Relaxed structures: Fd-3m Mg2GeO4(110) on Cmcm Sr2Ta2O7(010)

1 cell of Mg2GeO4(110) on 2 of Sr2Ta2O7(010), with [1-10] along [001]; the film is strained by −2.1% and −3.8% in the plane and +2.2% along its normal. The learned potential PET-MAD placed the film on the substrate, for up to three pairs of terminations. DFT then relaxed up to 6 Å on each side of the interface, with the rest of the substrate held and the rest of the film rigid, and the same atoms of each slab alone.

The interface (14 Ge, 28 Mg, 112 O, 16 Sr and 16 Ta atoms), relaxed in r2SCAN+rVV10:
186
Lattice="0 5.6893 0 -7.9098 0 0 0 0 61.44" pbc="T T F"
O -5.931 2.858 6.687
O -1.976 2.858 6.687
O -5.932 5.657 6.699
O -1.977 5.657 6.699
Sr -3.955 4.257 7.192
Sr 0 4.257 7.192
Ta -5.931 1.418 7.805
Ta -1.976 1.418 7.805
O -3.955 1.422 8.168
O 0 1.422 8.168
O -5.933 0.03 9.536
O -1.978 0.03 9.536
O -5.935 2.824 9.527
O -1.98 2.824 9.527
Sr -7.904 1.424 10.772
Sr -3.95 1.424 10.772
Ta -5.928 4.268 10.759
Ta -1.973 4.268 10.759
O -3.955 4.267 10.968
O 0 4.267 10.968
O -5.932 0 12.249
O -1.977 0 12.249
O -5.932 2.845 12.249
O -1.977 2.845 12.249
O -3.955 1.422 13.531
O 0 1.422 13.531
Ta -5.932 1.422 13.746
Ta -1.977 1.422 13.746
Sr -3.955 4.267 13.704
Sr 0 4.267 13.704
O -5.932 2.893 14.954
O -1.977 2.893 14.954
O -5.932 5.641 14.954
O -1.977 5.641 14.954
O -3.955 4.267 16.314
O 0 4.267 16.314
Ta -5.932 4.267 16.6
Ta -1.977 4.267 16.6
O -5.932 2.907 17.872
O -1.977 2.907 17.872
O -5.932 5.627 17.872
O -1.977 5.627 17.872
Sr -3.955 1.422 18.038
Sr 0 1.422 18.038
Sr -5.932 4.267 20.054
Sr -1.977 4.267 20.054
O -3.955 0.062 20.22
O 0 0.062 20.22
O -3.955 2.783 20.22
O 0 2.783 20.22
Ta -3.955 1.422 21.491
Ta 0 1.422 21.491
O -5.932 1.422 21.778
O -1.977 1.422 21.778
O -3.955 0.048 23.137
O 0 0.048 23.137
O -3.955 2.796 23.137
O 0 2.796 23.137
Ta -3.955 4.267 24.345
Ta 0 4.267 24.345
Sr -5.932 1.422 24.387
Sr -1.977 1.422 24.387
O -5.932 4.267 24.561
O -1.977 4.267 24.561
O -3.955 0 25.842
O 0 0 25.842
O -3.955 2.845 25.842
O 0 2.845 25.842
O -1.972 1.361 27.141
O -5.933 1.503 27.13
Ta -7.901 1.423 27.32
Ta -3.958 1.426 27.35
Sr -5.893 4.256 27.322
Sr -2.001 4.282 27.297
O -7.836 5.61 28.496
O -4.013 5.611 28.498
O -3.837 2.834 28.602
O -0.121 2.811 28.626
O -1.97 4.448 29.826
O -5.927 4.141 29.965
Ta -7.898 4.327 30.182
Ta -3.949 4.351 30.293
Sr -1.97 1.512 30.625
O -3.919 0.149 31.338
O -0.015 0.06 31.37
O -3.714 2.993 31.487
O -0.189 3.077 31.55
Sr -5.834 1.682 31.944
Mg -7.646 4.496 33.096
O -6.292 3.293 33.649
O -6.602 0.382 33.727
O -0.696 4.931 34.923
Ge -7.515 0.717 35.111
O -4.344 2.067 35.089
O -0.67 2.099 35.06
Ge -5.375 3.491 35.07
O -4.358 4.903 35.101
Mg -2.514 2.086 35.433
Mg -2.53 4.927 35.41
Mg -4.584 0.651 36.474
Mg -0.444 3.52 36.484
O -6.564 0.679 36.616
O -6.396 3.522 36.573
O -2.509 0.652 36.709
O -2.466 3.516 36.718
Mg -6.457 2.104 38.083
O -4.474 2.05 38.083
O -0.533 2.139 38.091
Ge -3.513 3.517 38.147
Mg -6.457 4.934 38.085
O -0.529 4.896 38.074
O -4.478 4.98 38.091
Ge -1.492 0.673 38.155
O -6.487 0.677 39.574
Mg -4.483 0.673 39.592
O -2.479 0.67 39.61
O -6.433 3.515 39.575
O -2.532 3.521 39.611
Mg -0.527 3.518 39.593
Ge -7.426 0.667 41.078
O -4.51 2.072 41.078
Mg -2.505 2.096 41.078
O -0.5 2.119 41.078
Ge -5.494 3.524 41.079
Mg -2.505 4.941 41.078
O -0.513 4.904 41.078
O -4.497 4.977 41.078
O -2.478 0.67 42.545
O -2.532 3.521 42.544
O -6.487 0.676 42.581
Mg -4.482 0.673 42.563
O -6.434 3.514 42.58
Mg -0.528 3.518 42.562
Ge -1.539 0.679 44.048
Mg -6.46 2.097 44.047
O -4.468 2.06 44.048
O -0.542 2.132 44.047
Ge -3.471 3.512 44.048
Mg -6.46 4.94 44.048
O -0.555 4.916 44.047
O -4.455 4.964 44.048
O -6.487 0.677 45.514
Mg -4.483 0.673 45.532
O -6.433 3.515 45.515
Mg -0.527 3.518 45.533
O -2.479 0.67 45.55
O -2.532 3.521 45.551
Ge -7.426 0.667 47.017
O -4.51 2.072 47.017
Mg -2.505 2.096 47.017
O -0.5 2.119 47.017
Ge -5.494 3.524 47.019
Mg -2.505 4.941 47.017
O -0.513 4.904 47.018
O -4.497 4.977 47.017
O -6.487 0.676 48.521
Mg -4.482 0.673 48.503
O -2.478 0.67 48.485
O -6.434 3.514 48.52
O -2.532 3.521 48.484
Mg -0.528 3.518 48.502
Ge -1.487 0.666 49.933
Ge -3.53 3.509 49.931
O -4.487 2.044 50.002
Mg -6.469 2.1 50.046
O -0.539 2.138 50.021
Mg -6.46 4.947 50.008
O -0.505 4.91 49.983
O -4.492 4.98 50
O -2.531 0.617 51.339
O -2.466 3.53 51.337
O -6.384 3.546 51.461
Mg -4.596 0.592 51.634
Mg -0.444 3.606 51.581
O -6.57 0.765 51.69
Mg -2.447 2.056 52.554
Mg -2.557 4.919 52.674
O -4.237 2 52.939
Ge -5.331 3.347 52.928
O -4.399 4.816 53.037
O -0.718 5.038 53.047
O -0.714 2.247 53.193
Ge -7.423 0.915 53.304
O -6.391 2.807 54.167
Mg -7.689 4.117 54.495
O -6.946 0.17 54.773

The strained slab of Fd-3m Mg2GeO4(110) alone (14 Ge, 28 Mg and 56 O atoms), relaxed in r2SCAN+rVV10:
98
Lattice="0 5.6893 0 -7.9098 0 0 0 0 34.56" pbc="T T F"
O -6.929 0.159 6.553
Mg -7.694 4.104 6.837
O -6.378 2.804 7.144
Ge -7.405 0.918 8.015
O -0.705 2.251 8.117
O -4.4 4.826 8.281
O -0.713 5.043 8.283
O -4.233 2.006 8.383
Ge -5.328 3.355 8.389
Mg -2.556 4.916 8.642
Mg -2.439 2.053 8.758
O -6.564 0.765 9.634
Mg -4.591 0.598 9.691
Mg -0.443 3.608 9.744
O -6.383 3.546 9.856
O -2.524 0.616 9.981
O -2.465 3.527 9.981
O -4.483 2.045 11.319
Mg -6.465 2.102 11.279
O -0.534 2.14 11.299
Mg -6.455 4.95 11.312
O -0.501 4.909 11.34
O -4.488 4.982 11.321
Ge -1.481 0.668 11.391
Ge -3.525 3.511 11.394
O -6.483 0.678 12.806
Mg -4.479 0.675 12.824
O -2.474 0.671 12.842
O -6.428 3.517 12.807
O -2.527 3.522 12.842
Mg -0.522 3.519 12.824
Ge -7.421 0.669 14.309
O -4.506 2.073 14.309
Mg -2.501 2.097 14.309
O -0.496 2.121 14.309
Ge -5.489 3.526 14.31
Mg -2.501 4.943 14.309
O -0.509 4.906 14.309
O -4.493 4.978 14.309
O -6.482 0.678 15.812
Mg -4.477 0.675 15.794
O -2.473 0.672 15.777
O -6.429 3.516 15.812
O -2.528 3.523 15.776
Mg -0.524 3.519 15.794
Ge -1.534 0.681 17.28
Mg -6.456 2.098 17.279
O -4.464 2.061 17.279
O -0.538 2.134 17.279
Ge -3.466 3.513 17.279
Mg -6.456 4.942 17.279
O -0.551 4.918 17.279
O -4.451 4.966 17.279
O -6.483 0.678 18.746
O -6.428 3.517 18.747
Mg -4.479 0.675 18.764
O -2.474 0.671 18.782
O -2.527 3.522 18.782
Mg -0.522 3.519 18.764
Ge -7.421 0.669 20.249
O -4.506 2.073 20.249
Mg -2.501 2.097 20.249
O -0.496 2.121 20.249
Ge -5.489 3.526 20.25
Mg -2.501 4.943 20.249
O -0.509 4.906 20.249
O -4.493 4.978 20.249
Mg -4.477 0.675 21.734
O -2.473 0.672 21.717
O -2.528 3.523 21.716
Mg -0.524 3.519 21.734
O -6.482 0.678 21.752
O -6.429 3.516 21.752
Ge -1.482 0.668 23.165
O -4.483 2.046 23.233
Ge -3.526 3.511 23.163
Mg -6.455 4.949 23.239
O -0.501 4.912 23.214
O -4.487 4.982 23.231
Mg -6.465 2.102 23.277
O -0.534 2.139 23.252
O -2.527 0.619 24.57
O -2.461 3.531 24.569
O -6.38 3.548 24.692
Mg -0.44 3.608 24.813
Mg -4.592 0.593 24.866
O -6.566 0.767 24.922
Mg -2.442 2.058 25.786
Mg -2.552 4.921 25.905
O -4.232 2.002 26.17
Ge -5.327 3.349 26.159
O -4.395 4.818 26.268
O -0.713 5.039 26.278
O -0.709 2.249 26.425
Ge -7.418 0.917 26.536
O -6.386 2.809 27.398
Mg -7.685 4.119 27.727
O -6.941 0.172 28.004

The interface (14 Ge, 28 Mg, 112 O, 16 Sr and 16 Ta atoms), relaxed in r2SCAN+rVV10:
186
Lattice="0 5.6893 0 -7.9098 0 0 0 0 60.48" pbc="T T F"
O -5.931 2.858 6.561
O -1.976 2.858 6.561
O -5.932 5.657 6.573
O -1.977 5.657 6.573
Sr -3.955 4.257 7.066
Sr 0 4.257 7.066
Ta -5.931 1.418 7.68
Ta -1.976 1.418 7.68
O -3.955 1.422 8.043
O 0 1.422 8.043
O -5.933 0.03 9.41
O -1.978 0.03 9.41
O -5.935 2.824 9.401
O -1.98 2.824 9.401
Sr -7.904 1.424 10.646
Sr -3.95 1.424 10.646
Ta -5.928 4.268 10.634
Ta -1.973 4.268 10.634
O -3.955 4.267 10.842
O 0 4.267 10.842
O -5.932 0 12.124
O -1.977 0 12.124
O -5.932 2.845 12.124
O -1.977 2.845 12.124
O -3.955 1.422 13.405
O 0 1.422 13.405
Ta -5.932 1.422 13.621
Ta -1.977 1.422 13.621
Sr -3.955 4.267 13.579
Sr 0 4.267 13.579
O -5.932 2.893 14.829
O -1.977 2.893 14.829
O -5.932 5.641 14.829
O -1.977 5.641 14.829
O -3.955 4.267 16.188
O 0 4.267 16.188
Ta -5.932 4.267 16.474
Ta -1.977 4.267 16.474
O -5.932 2.907 17.746
O -1.977 2.907 17.746
O -5.932 5.627 17.746
O -1.977 5.627 17.746
Sr -3.955 1.422 17.912
Sr 0 1.422 17.912
Sr -5.932 4.267 19.928
Sr -1.977 4.267 19.928
O -3.955 0.062 20.094
O 0 0.062 20.094
O -3.955 2.783 20.094
O 0 2.783 20.094
Ta -3.955 1.422 21.366
Ta 0 1.422 21.366
O -5.932 1.422 21.652
O -1.977 1.422 21.652
O -3.955 0.048 23.011
O 0 0.048 23.011
O -3.955 2.796 23.011
O 0 2.796 23.011
Ta -3.955 4.267 24.22
Ta 0 4.267 24.22
Sr -5.932 1.422 24.261
Sr -1.977 1.422 24.261
O -5.932 4.267 24.435
O -1.977 4.267 24.435
O -3.955 0 25.716
O 0 0 25.716
O -3.955 2.845 25.716
O 0 2.845 25.716
O -5.935 1.409 27.013
O -1.974 1.439 27.012
Ta -3.953 1.424 27.191
Ta 0.001 1.425 27.22
Sr -5.939 4.272 27.193
Sr -1.967 4.268 27.198
O -3.976 2.866 28.425
O -3.939 5.654 28.407
O -0.017 5.662 28.449
O -7.888 2.867 28.458
O -1.953 4.238 29.788
O -5.954 4.308 29.776
Ta -3.955 4.28 30.119
Ta -7.907 4.281 30.175
Sr -5.816 1.426 30.708
Sr -2.094 1.462 30.776
O -3.94 0.016 31.225
O -3.976 2.869 31.243
O -0.006 0.042 31.315
O -7.886 2.838 31.326
Mg -7.907 1.44 32.922
O -6.018 1.419 33.098
O -1.914 1.446 33.152
O -0.142 0.016 34.489
Mg -2.235 0.125 34.508
Ge -5.079 1.437 34.531
Mg -2.237 2.76 34.512
O -0.135 2.865 34.488
O -4.145 2.896 34.62
O -4.139 5.671 34.622
Ge -7.241 4.287 34.921
Mg -0.151 1.441 36.027
Mg -4.08 4.284 35.984
O -2.032 4.285 35.969
O -6.088 1.439 36.073
O -2.124 1.442 36.074
O -6.089 4.286 36.168
O -0.162 0.036 37.523
Ge -3.089 1.44 37.546
O -0.161 2.845 37.523
Ge -1.181 4.285 37.542
Mg -6.049 0.049 37.564
Mg -6.049 2.831 37.564
O -4.059 2.906 37.554
O -4.057 5.663 37.554
O -6.047 1.437 39.019
Mg -0.141 1.44 39.037
O -6.101 4.288 39.018
Mg -4.097 4.285 39.036
O -2.146 1.443 39.055
O -2.093 4.282 39.054
Mg -2.119 0.018 40.522
O -0.114 0.042 40.522
Ge -5.108 1.447 40.523
O -0.127 2.827 40.522
O -4.111 2.899 40.522
Mg -2.119 2.864 40.522
Ge -7.04 4.279 40.522
O -4.124 5.683 40.522
O -6.048 1.437 42.024
O -2.146 1.444 41.988
Mg -0.142 1.44 42.007
O -6.1 4.288 42.025
Mg -4.096 4.285 42.007
O -2.092 4.282 41.989
Mg -6.074 0.019 43.492
O -0.156 0.055 43.492
Ge -3.085 1.434 43.492
O -0.169 2.839 43.492
Mg -6.074 2.863 43.492
O -4.069 2.886 43.492
Ge -1.153 4.291 43.493
O -4.082 5.672 43.492
O -6.047 1.437 44.959
O -2.146 1.443 44.995
Mg -0.141 1.44 44.977
O -6.101 4.288 44.958
Mg -4.097 4.285 44.976
O -2.093 4.282 44.994
Mg -2.119 0.018 46.462
O -0.114 0.042 46.462
Ge -5.108 1.447 46.463
O -0.127 2.827 46.462
O -4.111 2.899 46.462
Mg -2.119 2.864 46.462
Ge -7.04 4.279 46.462
O -4.124 5.683 46.462
O -2.146 1.444 47.928
Mg -0.142 1.44 47.946
Mg -4.096 4.285 47.947
O -2.092 4.282 47.929
O -6.048 1.437 47.964
O -6.1 4.288 47.965
Mg -6.045 0.054 49.414
Ge -3.091 1.441 49.435
Mg -6.045 2.828 49.412
O -4.056 2.906 49.425
Ge -1.188 4.284 49.445
O -4.055 5.664 49.425
O -0.162 0.03 49.458
O -0.16 2.85 49.457
O -6.065 4.285 50.785
O -6.095 1.44 50.918
O -2.127 1.442 50.905
Mg -0.159 1.441 50.929
Mg -4.073 4.285 50.998
O -2.039 4.286 51.017
Ge -7.165 4.287 52.07
O -4.158 2.899 52.378
O -4.16 5.671 52.379
Mg -2.242 0.128 52.471
Ge -5.106 1.441 52.492
Mg -2.241 2.757 52.473
O -0.124 2.891 52.488
O -0.122 5.682 52.491
O -1.854 1.44 53.814
Mg -7.892 1.442 53.906
O -6.037 1.443 53.93

The strained slab of Fd-3m Mg2GeO4(110) alone (14 Ge, 28 Mg and 56 O atoms), relaxed in r2SCAN+rVV10:
98
Lattice="0 5.6893 0 -7.9098 0 0 0 0 34.56" pbc="T T F"
Mg -7.9 1.441 6.818
O -6.038 1.44 6.835
O -1.864 1.441 6.95
Mg -2.249 0.131 8.291
Ge -5.111 1.44 8.274
Mg -2.249 2.752 8.29
O -0.127 2.885 8.273
O -0.128 5.687 8.273
O -4.16 2.896 8.39
O -4.159 5.675 8.39
Ge -7.2 4.286 8.724
Mg -0.161 1.441 9.826
Mg -4.08 4.285 9.766
O -2.039 4.285 9.751
O -6.097 1.44 9.851
O -2.13 1.441 9.862
O -6.073 4.285 9.985
O -0.166 0.034 11.308
Ge -3.093 1.441 11.336
O -0.165 2.847 11.309
O -4.06 2.907 11.341
Ge -1.19 4.285 11.327
O -4.058 5.663 11.341
Mg -6.048 0.054 11.356
Mg -6.048 2.827 11.357
O -6.05 1.438 12.808
O -2.149 1.443 12.843
Mg -0.144 1.44 12.825
O -6.104 4.289 12.807
Mg -4.101 4.285 12.825
O -2.096 4.282 12.843
Mg -2.123 0.018 14.31
O -0.118 0.042 14.31
Ge -5.111 1.447 14.311
O -0.131 2.827 14.31
O -4.115 2.899 14.31
Mg -2.123 2.864 14.31
Ge -7.043 4.279 14.31
O -4.128 5.684 14.31
O -6.051 1.437 15.813
O -2.15 1.444 15.777
Mg -0.146 1.44 15.795
O -6.104 4.288 15.813
Mg -4.099 4.285 15.795
O -2.095 4.282 15.778
Mg -6.078 0.019 17.28
O -0.16 0.055 17.28
Ge -3.088 1.434 17.28
O -0.173 2.839 17.28
Mg -6.078 2.863 17.28
O -4.073 2.887 17.28
Ge -1.156 4.291 17.281
O -4.086 5.672 17.28
O -6.05 1.438 18.748
O -6.104 4.289 18.747
O -2.149 1.443 18.783
Mg -0.144 1.44 18.765
Mg -4.101 4.285 18.765
O -2.096 4.282 18.783
Mg -2.123 0.018 20.25
O -0.118 0.042 20.25
O -0.131 2.827 20.25
O -4.115 2.899 20.25
Mg -2.123 2.864 20.25
Ge -7.043 4.279 20.25
O -4.128 5.684 20.25
Ge -5.111 1.447 20.251
O -2.15 1.444 21.717
Mg -0.146 1.44 21.735
Mg -4.099 4.285 21.735
O -2.095 4.282 21.718
O -6.051 1.437 21.753
O -6.104 4.288 21.753
O -0.165 0.03 23.247
Mg -6.048 0.054 23.203
Ge -3.095 1.441 23.223
Mg -6.048 2.828 23.201
O -4.06 2.906 23.213
O -0.164 2.85 23.245
Ge -1.191 4.284 23.233
O -4.058 5.664 23.213
O -6.068 4.285 24.574
O -6.099 1.44 24.706
O -2.13 1.442 24.694
Mg -0.163 1.441 24.717
Mg -4.076 4.285 24.786
O -2.043 4.286 24.805
Ge -7.168 4.287 25.859
O -4.161 2.899 26.167
O -4.164 5.671 26.167
Mg -2.246 0.128 26.259
Ge -5.11 1.442 26.281
Mg -2.245 2.758 26.261
O -0.127 2.891 26.276
O -0.126 5.682 26.28
O -1.857 1.44 27.602
Mg -7.896 1.442 27.694
O -6.04 1.443 27.718
